Relaxed structures from a DFT study of an adlayer of atomic Cl on Mo/Si-terminated tetragonal MoSi2(110)

They can include metastable forms and reference structures, such as a clean host or a free molecule. Learned potentials proposed many of the starting structures, and made any amorphous part.

A slab (Cl12Mo28Si56), relaxed in rev-vdW-DF2 with the first 42 atoms held:
96
Lattice="12.0174 0 0 -6.0044 10.4182 0 0 0 22.5" pbc="T T F"
Si 10.746 0.245 6
Mo 8.155 0.744 6
Si 5.564 1.243 6
Si 3.021 1.733 6
Mo 0.43 2.232 6
Si 9.857 2.732 6
Si 7.314 3.222 6
Mo 4.723 3.721 6
Si 2.132 4.22 6
Si -0.411 4.71 6
Mo -3.002 5.209 6
Si 6.424 5.708 6
Si 3.881 6.198 6
Mo 1.29 6.697 6
Si -1.301 7.197 6
Si -3.844 7.686 6
Mo 5.583 8.186 6
Si 2.992 8.685 6
Si 0.449 9.175 6
Mo -2.142 9.674 6
Si -4.733 10.173 6
Mo 0 0 8.274
Si 9.426 0.499 8.274
Si 6.884 0.989 8.274
Mo 4.293 1.488 8.274
Si 1.702 1.988 8.274
Si -0.841 2.477 8.274
Mo 8.585 2.977 8.274
Si 5.994 3.476 8.274
Si 3.451 3.966 8.274
Mo 0.86 4.465 8.274
Si -1.731 4.964 8.274
Si 7.744 5.454 8.274
Mo 5.153 5.953 8.274
Si 2.562 6.452 8.274
Si 0.019 6.942 8.274
Mo -2.572 7.441 8.274
Si 6.854 7.941 8.274
Si 4.312 8.431 8.274
Mo 1.721 8.93 8.274
Si -0.871 9.429 8.274
Si -3.413 9.919 8.274
Mo 8.141 0.76 10.539
Si 3.02 1.721 10.536
Mo 0.432 2.203 10.504
Si 9.816 2.723 10.539
Mo 4.724 3.724 10.524
Si 2.113 4.217 10.541
Mo 1.3 6.691 10.526
Si -1.313 7.187 10.541
Si -3.812 7.703 10.545
Mo 5.579 8.205 10.504
Si 2.994 8.693 10.547
Si 0.451 9.186 10.55
Mo -2.128 9.665 10.529
Si 10.728 0.234 10.553
Si 5.562 1.246 10.56
Si 7.322 3.24 10.58
Si -0.402 4.693 10.565
Mo -2.995 5.215 10.579
Si 6.407 5.724 10.563
Si 3.887 6.193 10.557
Si -4.716 10.174 10.556
Si -0.876 2.453 12.619
Si 6.873 7.958 12.646
Mo 4.264 1.489 12.737
Si 3.389 3.956 12.688
Si -0.008 7.008 12.673
Mo 1.739 8.947 12.724
Si 1.72 1.912 12.836
Mo 8.592 2.986 12.832
Si 5.983 3.435 12.846
Mo 0.873 4.408 12.762
Si 7.657 5.463 12.828
Mo 5.125 5.985 12.787
Si 2.606 6.476 12.833
Mo -2.562 7.453 12.824
Mo 6.01 10.387 12.818
Si 9.452 0.488 12.944
Si 6.837 0.969 12.904
Si -1.59 4.997 12.921
Si 4.294 8.472 12.877
Si -0.825 9.484 12.912
Si -3.427 9.919 12.947
Cl 1.131 2.843 14.791
Cl 5.446 4.444 14.813
Cl 1.475 5.898 14.754
Cl 8.202 6.537 14.836
Cl 10.538 0.445 14.924
Cl 7.531 1.816 14.866
Cl -2.223 3.989 14.873
Cl 4.77 7.48 14.862
Cl -1.445 8.569 14.863
Cl -4.511 9.966 14.931
Cl 4.242 1.484 15.163
Cl 1.751 8.994 15.151

A slab (Cl12Mo28Si56), relaxed in rev-vdW-DF2 with the first 42 atoms held:
96
Lattice="12.0174 0 0 -6.0044 10.4182 0 0 0 22.5" pbc="T T F"
Si 10.746 0.245 6
Mo 8.155 0.744 6
Si 5.564 1.243 6
Si 3.021 1.733 6
Mo 0.43 2.232 6
Si 9.857 2.732 6
Si 7.314 3.222 6
Mo 4.723 3.721 6
Si 2.132 4.22 6
Si -0.411 4.71 6
Mo -3.002 5.209 6
Si 6.424 5.708 6
Si 3.881 6.198 6
Mo 1.29 6.697 6
Si -1.301 7.197 6
Si -3.844 7.686 6
Mo 5.583 8.186 6
Si 2.992 8.685 6
Si 0.449 9.175 6
Mo -2.142 9.674 6
Si -4.733 10.173 6
Mo 0 0 8.274
Si 9.426 0.499 8.274
Si 6.884 0.989 8.274
Mo 4.293 1.488 8.274
Si 1.702 1.988 8.274
Si -0.841 2.477 8.274
Mo 8.585 2.977 8.274
Si 5.994 3.476 8.274
Si 3.451 3.966 8.274
Mo 0.86 4.465 8.274
Si -1.731 4.964 8.274
Si 7.744 5.454 8.274
Mo 5.153 5.953 8.274
Si 2.562 6.452 8.274
Si 0.019 6.942 8.274
Mo -2.572 7.441 8.274
Si 6.854 7.941 8.274
Si 4.312 8.431 8.274
Mo 1.721 8.93 8.274
Si -0.871 9.429 8.274
Si -3.413 9.919 8.274
Si 10.751 0.256 10.546
Mo 8.153 0.737 10.52
Si 5.538 1.25 10.546
Mo 0.415 2.245 10.479
Mo 4.735 3.726 10.517
Si -0.382 4.707 10.542
Mo -3.011 5.229 10.508
Si 6.422 5.717 10.548
Mo 1.304 6.681 10.532
Mo 5.575 8.188 10.51
Si 0.46 9.153 10.531
Si -4.767 10.191 10.505
Si 3.003 1.751 10.619
Si 9.857 2.736 10.576
Si 7.324 3.211 10.557
Si 2.113 4.198 10.558
Si 3.881 6.205 10.559
Si -1.291 7.186 10.581
Si -3.858 7.681 10.569
Si 3.007 8.676 10.581
Mo -2.144 9.642 10.564
Si -1.695 4.942 12.647
Si -3.552 10.137 12.622
Mo -0.014 0.027 12.704
Si 6.84 0.974 12.677
Si 3.397 3.933 12.668
Mo 5.164 5.963 12.745
Si 9.437 0.434 12.818
Mo 4.329 1.48 12.79
Si -0.768 2.441 12.831
Mo 8.577 2.998 12.777
Si 6.036 3.508 12.834
Mo 0.855 4.459 12.847
Mo 1.7 8.911 12.756
Si -0.806 9.353 12.78
Si 7.708 5.465 12.857
Si 2.63 6.496 12.912
Si 0.004 6.91 12.944
Mo -2.576 7.344 12.865
Si 6.875 7.942 12.861
Si 4.327 8.467 13.007
Si 1.755 1.97 13.517
Cl -1.542 10.201 14.707
Cl 8.928 1.45 14.773
Cl 5.178 2.836 14.801
Cl -0.494 3.693 14.877
Cl 8.197 4.477 14.862
Cl 2.011 5.557 14.858
Cl -1.115 6.98 14.942
Cl -4.058 7.936 14.862
Cl 5.103 9.428 14.943
Cl 5.202 6.032 15.151
Cl 1.662 8.906 15.164
Cl 1.955 1.769 15.616

A slab (Cl13Mo28Si56), relaxed in rev-vdW-DF2 with the first 42 atoms held:
97
Lattice="12.0174 0 0 -6.0044 10.4182 0 0 0 22.5" pbc="T T F"
Si 10.746 0.245 6
Mo 8.155 0.744 6
Si 5.564 1.243 6
Si 3.021 1.733 6
Mo 0.43 2.232 6
Si 9.857 2.732 6
Si 7.314 3.222 6
Mo 4.723 3.721 6
Si 2.132 4.22 6
Si -0.411 4.71 6
Mo -3.002 5.209 6
Si 6.424 5.708 6
Si 3.881 6.198 6
Mo 1.29 6.697 6
Si -1.301 7.197 6
Si -3.844 7.686 6
Mo 5.583 8.186 6
Si 2.992 8.685 6
Si 0.449 9.175 6
Mo -2.142 9.674 6
Si -4.733 10.173 6
Mo 0 0 8.274
Si 9.426 0.499 8.274
Si 6.884 0.989 8.274
Mo 4.293 1.488 8.274
Si 1.702 1.988 8.274
Si -0.841 2.477 8.274
Mo 8.585 2.977 8.274
Si 5.994 3.476 8.274
Si 3.451 3.966 8.274
Mo 0.86 4.465 8.274
Si -1.731 4.964 8.274
Si 7.744 5.454 8.274
Mo 5.153 5.953 8.274
Si 2.562 6.452 8.274
Si 0.019 6.942 8.274
Mo -2.572 7.441 8.274
Si 6.854 7.941 8.274
Si 4.312 8.431 8.274
Mo 1.721 8.93 8.274
Si -0.871 9.429 8.274
Si -3.413 9.919 8.274
Si 10.775 0.217 10.523
Mo 8.142 0.727 10.515
Mo 4.735 3.737 10.515
Si 2.102 4.248 10.523
Mo -2.999 5.204 10.527
Mo 1.28 6.706 10.533
Si -1.304 7.19 10.537
Si -3.841 7.693 10.537
Mo 5.594 8.177 10.533
Mo -2.145 9.679 10.527
Si 5.554 1.234 10.555
Si 3.047 1.734 10.552
Mo 0.43 2.232 10.551
Si 9.831 2.731 10.552
Si 7.323 3.23 10.555
Si -0.417 4.689 10.555
Si 6.432 5.71 10.557
Si 3.877 6.216 10.56
Si 2.996 8.667 10.56
Si 0.442 9.173 10.557
Si -4.727 10.194 10.555
Si 9.464 0.47 12.623
Si 3.414 3.994 12.623
Mo -2.572 7.441 12.709
Mo 0 0.013 12.793
Si 6.87 0.921 12.818
Mo 4.33 1.503 12.776
Si 1.787 1.958 12.806
Si -0.927 2.506 12.807
Mo 8.547 2.961 12.775
Si 6.007 3.543 12.818
Mo 0.86 4.451 12.793
Si -1.713 4.992 12.816
Mo 5.133 6.002 12.845
Si -0.004 6.947 12.834
Si 6.877 7.935 12.834
Mo 1.74 8.88 12.845
Si -3.431 9.89 12.815
Si 7.698 5.498 12.903
Si 2.564 6.444 12.917
Si 4.309 8.438 12.917
Si -0.825 9.384 12.903
Cl 3.314 0.272 14.801
Cl -0.75 1.351 14.808
Cl 7.828 1.619 14.802
Cl 5.05 2.845 14.803
Cl 1.61 3.113 14.808
Cl 9.563 4.192 14.801
Cl 0.344 5.926 14.834
Cl 6.529 8.957 14.834
Cl 6.687 5.678 14.91
Cl 3.634 5.926 14.923
Cl 3.239 8.956 14.923
Cl 0.187 9.205 14.91
Cl -2.571 7.442 15.138

A slab (Cl13Mo28Si56), relaxed in rev-vdW-DF2 with the first 42 atoms held:
97
Lattice="12.0174 0 0 -6.0044 10.4182 0 0 0 22.5" pbc="T T F"
Si 10.746 0.245 6
Mo 8.155 0.744 6
Si 5.564 1.243 6
Si 3.021 1.733 6
Mo 0.43 2.232 6
Si 9.857 2.732 6
Si 7.314 3.222 6
Mo 4.723 3.721 6
Si 2.132 4.22 6
Si -0.411 4.71 6
Mo -3.002 5.209 6
Si 6.424 5.708 6
Si 3.881 6.198 6
Mo 1.29 6.697 6
Si -1.301 7.197 6
Si -3.844 7.686 6
Mo 5.583 8.186 6
Si 2.992 8.685 6
Si 0.449 9.175 6
Mo -2.142 9.674 6
Si -4.733 10.173 6
Mo 0 0 8.274
Si 9.426 0.499 8.274
Si 6.884 0.989 8.274
Mo 4.293 1.488 8.274
Si 1.702 1.988 8.274
Si -0.841 2.477 8.274
Mo 8.585 2.977 8.274
Si 5.994 3.476 8.274
Si 3.451 3.966 8.274
Mo 0.86 4.465 8.274
Si -1.731 4.964 8.274
Si 7.744 5.454 8.274
Mo 5.153 5.953 8.274
Si 2.562 6.452 8.274
Si 0.019 6.942 8.274
Mo -2.572 7.441 8.274
Si 6.854 7.941 8.274
Si 4.312 8.431 8.274
Mo 1.721 8.93 8.274
Si -0.871 9.429 8.274
Si -3.413 9.919 8.274
Si 10.759 0.244 10.537
Mo 8.146 0.736 10.529
Si 5.554 1.237 10.539
Mo 0.411 2.234 10.488
Si 7.36 3.227 10.524
Si 2.102 4.213 10.517
Mo -2.995 5.204 10.55
Mo 1.276 6.695 10.537
Si -3.851 7.695 10.538
Mo 5.585 8.186 10.514
Si 0.449 9.181 10.55
Mo -2.144 9.665 10.5
Si 3.003 1.717 10.594
Si 9.857 2.716 10.573
Mo 4.733 3.761 10.561
Si -0.411 4.698 10.565
Si 6.439 5.738 10.572
Si 3.876 6.202 10.577
Si -1.304 7.196 10.55
Si 2.967 8.664 10.552
Si -4.747 10.215 10.559
Si 3.279 3.809 12.649
Si 9.478 0.484 12.745
Mo 4.358 1.479 12.732
Si 6.092 3.489 12.65
Mo -2.594 7.465 12.716
Si 4.295 8.45 12.697
Si -3.442 9.965 12.669
Mo 12.009 0.008 12.811
Si 6.832 0.943 12.829
Si -0.778 2.5 12.797
Mo 8.57 2.95 12.808
Mo 0.881 4.44 12.77
Mo 1.723 8.905 12.797
Si -0.857 9.369 12.82
Si -1.688 4.995 12.88
Si 7.708 5.512 12.915
Mo 5.173 6.079 12.892
Si 2.616 6.425 12.891
Si -0.039 6.866 12.874
Si 6.886 7.961 12.872
Si 1.851 1.845 13.48
Cl 4.695 3.211 14.572
Cl -0.776 1.457 14.817
Cl 7.515 1.89 14.848
Cl 9.584 4.205 14.817
Cl 0.652 7.71 14.803
Cl 2.955 9.669 14.841
Cl -1.32 10.37 14.772
Cl 6.68 5.67 14.929
Cl 3.66 6.304 14.924
Cl 6.546 8.997 14.865
Cl -2.559 7.432 15.14
Cl 0.802 4.566 15.167
Cl 2.172 1.71 15.572

A slab (Cl13Mo28Si56), relaxed in rev-vdW-DF2 with the first 42 atoms held:
97
Lattice="12.0174 0 0 -6.0044 10.4182 0 0 0 22.5" pbc="T T F"
Si 10.746 0.245 6
Mo 8.155 0.744 6
Si 5.564 1.243 6
Si 3.021 1.733 6
Mo 0.43 2.232 6
Si 9.857 2.732 6
Si 7.314 3.222 6
Mo 4.723 3.721 6
Si 2.132 4.22 6
Si -0.411 4.71 6
Mo -3.002 5.209 6
Si 6.424 5.708 6
Si 3.881 6.198 6
Mo 1.29 6.697 6
Si -1.301 7.197 6
Si -3.844 7.686 6
Mo 5.583 8.186 6
Si 2.992 8.685 6
Si 0.449 9.175 6
Mo -2.142 9.674 6
Si -4.733 10.173 6
Mo 0 0 8.274
Si 9.426 0.499 8.274
Si 6.884 0.989 8.274
Mo 4.293 1.488 8.274
Si 1.702 1.988 8.274
Si -0.841 2.477 8.274
Mo 8.585 2.977 8.274
Si 5.994 3.476 8.274
Si 3.451 3.966 8.274
Mo 0.86 4.465 8.274
Si -1.731 4.964 8.274
Si 7.744 5.454 8.274
Mo 5.153 5.953 8.274
Si 2.562 6.452 8.274
Si 0.019 6.942 8.274
Mo -2.572 7.441 8.274
Si 6.854 7.941 8.274
Si 4.312 8.431 8.274
Mo 1.721 8.93 8.274
Si -0.871 9.429 8.274
Si -3.413 9.919 8.274
Mo 8.153 0.757 10.518
Mo 0.418 2.224 10.498
Si 9.873 2.728 10.535
Si 7.325 3.242 10.537
Si 2.115 4.206 10.544
Si -0.422 4.694 10.545
Mo -2.997 5.207 10.481
Si 3.904 6.216 10.53
Mo 1.265 6.679 10.512
Si -1.303 7.193 10.529
Si -3.854 7.681 10.526
Mo 5.598 8.186 10.503
Si 0.476 9.176 10.547
Mo -2.123 9.67 10.521
Si 10.774 0.212 10.553
Si 5.545 1.248 10.556
Si 3.018 1.743 10.636
Mo 4.727 3.753 10.583
Si 6.437 5.717 10.629
Si 3.005 8.676 10.621
Si -4.744 10.203 10.556
Si 2.633 6.519 12.626
Si 9.496 0.429 12.656
Mo 8.629 3.017 12.729
Si -1.767 4.98 12.722
Mo -2.593 7.412 12.706
Si -3.44 9.968 12.664
Si 6.893 1.056 12.752
Mo 4.381 1.468 12.808
Si -0.817 2.447 12.825
Si 6.115 3.558 12.831
Si 3.262 3.822 12.781
Mo 0.809 4.456 12.751
Si 6.83 7.929 12.787
Mo 1.683 8.933 12.778
Si -0.835 9.328 12.783
Mo 5.165 5.999 12.858
Si -0.066 6.864 12.856
Mo -5.987 10.407 12.876
Si 7.777 5.476 13.014
Si 1.815 1.94 13.501
Si 4.221 8.41 13.523
Cl 7.657 0.178 14.71
Cl 3.647 5.055 14.727
Cl -1.524 10.2 14.738
Cl 5.402 2.715 14.788
Cl 0.885 7.543 14.757
Cl -5.078 9.1 14.841
Cl 11.179 1.295 14.857
Cl 6.658 5.822 14.958
Cl 8.711 3.186 15.119
Cl 0.205 4.516 15.087
Cl -2.414 7.209 15.116
Cl 2.169 1.925 15.584
Cl 3.949 8.411 15.632

A slab (Cl14Mo28Si56), relaxed in rev-vdW-DF2 with the first 42 atoms held:
98
Lattice="12.0174 0 0 -6.0044 10.4182 0 0 0 22.5" pbc="T T F"
Si 10.746 0.245 6
Mo 8.155 0.744 6
Si 5.564 1.243 6
Si 3.021 1.733 6
Mo 0.43 2.232 6
Si 9.857 2.732 6
Si 7.314 3.222 6
Mo 4.723 3.721 6
Si 2.132 4.22 6
Si -0.411 4.71 6
Mo -3.002 5.209 6
Si 6.424 5.708 6
Si 3.881 6.198 6
Mo 1.29 6.697 6
Si -1.301 7.197 6
Si -3.844 7.686 6
Mo 5.583 8.186 6
Si 2.992 8.685 6
Si 0.449 9.175 6
Mo -2.142 9.674 6
Si -4.733 10.173 6
Mo 0 0 8.274
Si 9.426 0.499 8.274
Si 6.884 0.989 8.274
Mo 4.293 1.488 8.274
Si 1.702 1.988 8.274
Si -0.841 2.477 8.274
Mo 8.585 2.977 8.274
Si 5.994 3.476 8.274
Si 3.451 3.966 8.274
Mo 0.86 4.465 8.274
Si -1.731 4.964 8.274
Si 7.744 5.454 8.274
Mo 5.153 5.953 8.274
Si 2.562 6.452 8.274
Si 0.019 6.942 8.274
Mo -2.572 7.441 8.274
Si 6.854 7.941 8.274
Si 4.312 8.431 8.274
Mo 1.721 8.93 8.274
Si -0.871 9.429 8.274
Si -3.413 9.919 8.274
Mo 8.176 0.747 10.495
Si 3.031 1.743 10.538
Mo 0.442 2.227 10.511
Si 9.845 2.746 10.549
Mo 4.707 3.735 10.499
Si 2.104 4.246 10.549
Mo 9.002 5.199 10.492
Si 6.437 5.709 10.527
Mo 1.309 6.73 10.542
Mo 5.597 8.182 10.475
Si 0.478 9.179 10.497
Mo -2.162 9.643 10.543
Si -4.744 10.156 10.521
Si 10.734 0.218 10.56
Si 5.577 1.262 10.605
Si 7.339 3.186 10.559
Si -0.427 4.732 10.627
Si 3.893 6.234 10.556
Si -1.321 7.168 10.582
Si -3.868 7.661 10.587
Si 3.029 8.697 10.615
Si 6.028 3.436 12.64
Si -0.707 9.652 12.585
Si -0.883 2.512 12.653
Mo 5.192 5.921 12.724
Mo -5.976 10.403 12.723
Si 9.447 0.388 12.847
Mo 4.213 1.521 12.761
Si 1.7 1.924 12.757
Mo 8.593 2.922 12.842
Si 3.422 4.067 12.759
Mo 0.907 4.512 12.772
Si 7.774 5.407 12.805
Si -0.093 6.93 12.797
Mo 1.646 8.993 12.77
Si -3.493 9.797 12.787
Si 2.699 6.652 12.861
Mo -2.622 7.329 12.861
Si 6.747 7.921 12.924
Si 6.751 1.115 13.491
Si -1.628 4.848 13.494
Si 4.332 8.471 13.527
Cl 3.522 0.027 14.694
Cl 0.99 2.878 14.665
Cl 3.992 3.085 14.698
Cl 9.428 1.502 14.827
Cl 7.758 4.21 14.818
Cl 1.828 5.844 14.76
Cl -1.142 7.552 14.836
Cl -4.178 7.606 14.909
Cl 0.35 0.082 15.082
Cl 5.191 5.739 15.08
Cl 1.418 8.951 15.102
Cl 6.372 1.319 15.571
Cl -1.335 4.617 15.602
Cl 4.249 8.495 15.617

A slab (Cl14Mo28Si56), relaxed in rev-vdW-DF2 with the first 42 atoms held:
98
Lattice="12.0174 0 0 -6.0044 10.4182 0 0 0 22.5" pbc="T T F"
Si 10.746 0.245 6
Mo 8.155 0.744 6
Si 5.564 1.243 6
Si 3.021 1.733 6
Mo 0.43 2.232 6
Si 9.857 2.732 6
Si 7.314 3.222 6
Mo 4.723 3.721 6
Si 2.132 4.22 6
Si -0.411 4.71 6
Mo -3.002 5.209 6
Si 6.424 5.708 6
Si 3.881 6.198 6
Mo 1.29 6.697 6
Si -1.301 7.197 6
Si -3.844 7.686 6
Mo 5.583 8.186 6
Si 2.992 8.685 6
Si 0.449 9.175 6
Mo -2.142 9.674 6
Si -4.733 10.173 6
Mo 0 0 8.274
Si 9.426 0.499 8.274
Si 6.884 0.989 8.274
Mo 4.293 1.488 8.274
Si 1.702 1.988 8.274
Si -0.841 2.477 8.274
Mo 8.585 2.977 8.274
Si 5.994 3.476 8.274
Si 3.451 3.966 8.274
Mo 0.86 4.465 8.274
Si -1.731 4.964 8.274
Si 7.744 5.454 8.274
Mo 5.153 5.953 8.274
Si 2.562 6.452 8.274
Si 0.019 6.942 8.274
Mo -2.572 7.441 8.274
Si 6.854 7.941 8.274
Si 4.312 8.431 8.274
Mo 1.721 8.93 8.274
Si -0.871 9.429 8.274
Si -3.413 9.919 8.274
Mo -2.136 9.663 10.443
Si 10.778 0.247 10.54
Si 5.545 1.242 10.536
Mo 0.453 2.256 10.532
Si 9.819 2.74 10.53
Mo 4.744 3.702 10.483
Si -0.394 4.727 10.527
Si 6.408 5.702 10.518
Mo 1.308 6.695 10.516
Si -3.834 7.714 10.524
Mo 5.568 8.188 10.49
Si 0.458 9.148 10.534
Mo 8.165 0.755 10.588
Si 3.031 1.723 10.569
Si 2.183 4.222 10.605
Mo 9.006 5.201 10.59
Si 3.875 6.176 10.553
Si -1.298 7.192 10.568
Si 2.993 8.687 10.555
Si -4.701 10.183 10.609
Si 7.293 3.211 10.679
Si -0.914 2.528 12.618
Si 6.913 7.994 12.617
Si -0.977 9.414 12.626
Mo 0.009 0.048 12.744
Mo 0.819 4.514 12.732
Mo 5.16 5.994 12.714
Si 9.528 0.386 12.818
Si 6.775 1.001 12.802
Mo 4.263 1.39 12.783
Si 1.821 2.057 12.805
Si -1.619 5.059 12.823
Si 7.584 5.38 12.79
Si 2.62 6.344 12.849
Mo -2.563 7.455 12.801
Si 4.277 8.406 12.84
Mo 1.701 8.902 12.757
Si -0.022 7.011 12.876
Mo 8.541 2.954 13.045
Si 5.741 3.487 12.977
Si -3.488 9.797 13.509
Si 3.365 3.996 13.555
Cl 0.603 1.614 14.691
Cl 8.108 6.536 14.676
Cl 0.97 10.182 14.744
Cl 9.354 1.337 14.835
Cl -2.256 4.239 14.784
Cl 2.264 7.441 14.793
Cl 5.175 9.161 14.767
Cl 6.821 3.282 14.944
Cl -1.058 7.545 14.895
Cl 4.396 1.207 15.137
Cl 0.589 4.774 15.1
Cl 5.228 6.176 15.107
Cl 3.344 3.926 15.639
Cl -3.733 9.528 15.606

A slab (Cl14Mo28Si56), relaxed in rev-vdW-DF2 with the first 42 atoms held:
98
Lattice="12.0174 0 0 -6.0044 10.4182 0 0 0 22.5" pbc="T T F"
Si 10.746 0.245 6
Mo 8.155 0.744 6
Si 5.564 1.243 6
Si 3.021 1.733 6
Mo 0.43 2.232 6
Si 9.857 2.732 6
Si 7.314 3.222 6
Mo 4.723 3.721 6
Si 2.132 4.22 6
Si -0.411 4.71 6
Mo -3.002 5.209 6
Si 6.424 5.708 6
Si 3.881 6.198 6
Mo 1.29 6.697 6
Si -1.301 7.197 6
Si -3.844 7.686 6
Mo 5.583 8.186 6
Si 2.992 8.685 6
Si 0.449 9.175 6
Mo -2.142 9.674 6
Si -4.733 10.173 6
Mo 0 0 8.274
Si 9.426 0.499 8.274
Si 6.884 0.989 8.274
Mo 4.293 1.488 8.274
Si 1.702 1.988 8.274
Si -0.841 2.477 8.274
Mo 8.585 2.977 8.274
Si 5.994 3.476 8.274
Si 3.451 3.966 8.274
Mo 0.86 4.465 8.274
Si -1.731 4.964 8.274
Si 7.744 5.454 8.274
Mo 5.153 5.953 8.274
Si 2.562 6.452 8.274
Si 0.019 6.942 8.274
Mo -2.572 7.441 8.274
Si 6.854 7.941 8.274
Si 4.312 8.431 8.274
Mo 1.721 8.93 8.274
Si -0.871 9.429 8.274
Si -3.413 9.919 8.274
Mo 8.175 0.742 10.487
Si 3.034 1.738 10.522
Mo 0.448 2.256 10.522
Si 9.841 2.728 10.541
Si 7.337 3.181 10.548
Mo 4.712 3.743 10.513
Si 2.112 4.237 10.532
Mo 9.016 5.203 10.518
Si 6.439 5.716 10.526
Mo 5.598 8.185 10.472
Si 0.479 9.185 10.508
Mo -2.163 9.64 10.525
Si -4.745 10.158 10.518
Si 10.727 0.21 10.56
Si 5.583 1.25 10.589
Si -0.409 4.714 10.633
Si 3.896 6.249 10.559
Mo 1.3 6.684 10.581
Si -1.31 7.186 10.558
Si -3.872 7.671 10.577
Si 3.02 8.698 10.624
Si 6.049 3.44 12.648
Si -0.753 9.608 12.599
Mo 0.026 0.003 12.716
Mo 4.231 1.516 12.704
Si -0.878 2.443 12.664
Si 3.419 4.104 12.711
Mo 5.197 5.958 12.709
Si 1.723 1.879 12.766
Mo 8.587 2.938 12.803
Si -0.055 6.992 12.831
Mo -2.597 7.372 12.834
Mo 1.635 8.998 12.78
Si -3.487 9.853 12.78
Si 9.427 0.392 12.854
Si -1.774 4.924 12.922
Si 7.718 5.47 12.863
Si 2.734 6.707 12.909
Si 6.744 7.951 12.919
Mo 0.814 4.478 13.036
Si 6.74 1.095 13.477
Si 4.346 8.509 13.556
Cl 4.29 3.135 14.578
Cl 3.568 0.054 14.691
Cl 9.439 1.551 14.811
Cl 1.417 2.775 14.762
Cl 7.968 4.331 14.837
Cl 1.973 5.849 14.824
Cl -1.164 7.448 14.863
Cl -4.164 7.691 14.88
Cl -0.887 4.527 14.969
Cl 0.322 0.122 15.101
Cl 5.272 5.788 15.102
Cl 1.371 8.934 15.128
Cl 6.425 1.332 15.573
Cl 4.226 8.53 15.638

A slab (Cl14Mo28Si56), relaxed in rev-vdW-DF2 with the first 42 atoms held:
98
Lattice="12.0174 0 0 -6.0044 10.4182 0 0 0 22.5" pbc="T T F"
Si 10.746 0.245 6
Mo 8.155 0.744 6
Si 5.564 1.243 6
Si 3.021 1.733 6
Mo 0.43 2.232 6
Si 9.857 2.732 6
Si 7.314 3.222 6
Mo 4.723 3.721 6
Si 2.132 4.22 6
Si -0.411 4.71 6
Mo -3.002 5.209 6
Si 6.424 5.708 6
Si 3.881 6.198 6
Mo 1.29 6.697 6
Si -1.301 7.197 6
Si -3.844 7.686 6
Mo 5.583 8.186 6
Si 2.992 8.685 6
Si 0.449 9.175 6
Mo -2.142 9.674 6
Si -4.733 10.173 6
Mo 0 0 8.274
Si 9.426 0.499 8.274
Si 6.884 0.989 8.274
Mo 4.293 1.488 8.274
Si 1.702 1.988 8.274
Si -0.841 2.477 8.274
Mo 8.585 2.977 8.274
Si 5.994 3.476 8.274
Si 3.451 3.966 8.274
Mo 0.86 4.465 8.274
Si -1.731 4.964 8.274
Si 7.744 5.454 8.274
Mo 5.153 5.953 8.274
Si 2.562 6.452 8.274
Si 0.019 6.942 8.274
Mo -2.572 7.441 8.274
Si 6.854 7.941 8.274
Si 4.312 8.431 8.274
Mo 1.721 8.93 8.274
Si -0.871 9.429 8.274
Si -3.413 9.919 8.274
Mo 8.149 0.736 10.482
Si 3.039 1.735 10.537
Si 9.856 2.716 10.526
Si 7.316 3.209 10.519
Si -0.38 4.741 10.546
Mo 9.012 5.21 10.531
Mo 1.3 6.684 10.489
Mo 5.57 8.197 10.508
Si 2.999 8.679 10.53
Si 0.488 9.15 10.489
Mo -2.119 9.722 10.528
Si -4.795 10.175 10.469
Si 10.713 0.254 10.61
Si 5.587 1.248 10.63
Mo 0.432 2.23 10.561
Mo 4.723 3.705 10.59
Si 2.119 4.215 10.575
Si 6.4 5.758 10.551
Si 3.88 6.187 10.581
Si -1.286 7.198 10.581
Si -3.858 7.682 10.57
Si -3.607 9.806 12.514
Si -0.708 9.348 12.613
Mo 8.584 2.942 12.682
Si -1.665 4.991 12.678
Si 7.692 5.532 12.712
Mo -2.58 7.52 12.713
Mo 1.739 8.913 12.724
Mo 11.987 0.009 12.842
Si 1.774 2.014 12.783
Si 6.113 3.471 12.809
Mo 0.858 4.475 12.829
Mo 5.165 5.964 12.838
Si 2.49 6.488 12.803
Si 4.323 8.434 12.778
Si 6.978 0.946 12.929
Si -0.947 2.459 12.854
Si 3.414 4.038 12.862
Si 9.374 0.491 12.966
Mo 4.328 1.389 12.971
Si -0.12 6.968 13.357
Si 6.919 8 13.453
Cl -2.109 9.501 14.498
Cl -2.987 5.83 14.557
Cl 1.312 0.918 14.768
Cl -0.284 3.423 14.814
Cl 5.893 4.624 14.835
Cl 4.451 7.368 14.81
Cl 10.444 0.19 14.911
Cl 6.012 1.163 14.906
Cl 3.582 2.873 14.858
Cl 2.006 5.506 14.853
Cl 8.611 2.928 15.12
Cl 1.789 8.995 15.138
Cl -0.503 7.02 15.475
Cl 7.285 8.101 15.574
